Relaxed structures from a DFT study of CuBr2 (C2/m)

They can include metastable forms and reference structures, such as a clean host or a free molecule. Learned potentials proposed many of the starting structures, and made any amorphous part.

A crystal (2 Br and 1 Cu atoms), relaxed in rev-vdW-DF2:
3
Lattice="3.6549 -1.7437 -0.0599 3.6549 1.7437 -0.0599 -3.1767 0 6.0259" pbc="T T T"
Cu 0 0 0
Br 2.88 0 1.435
Br 1.253 0 4.472
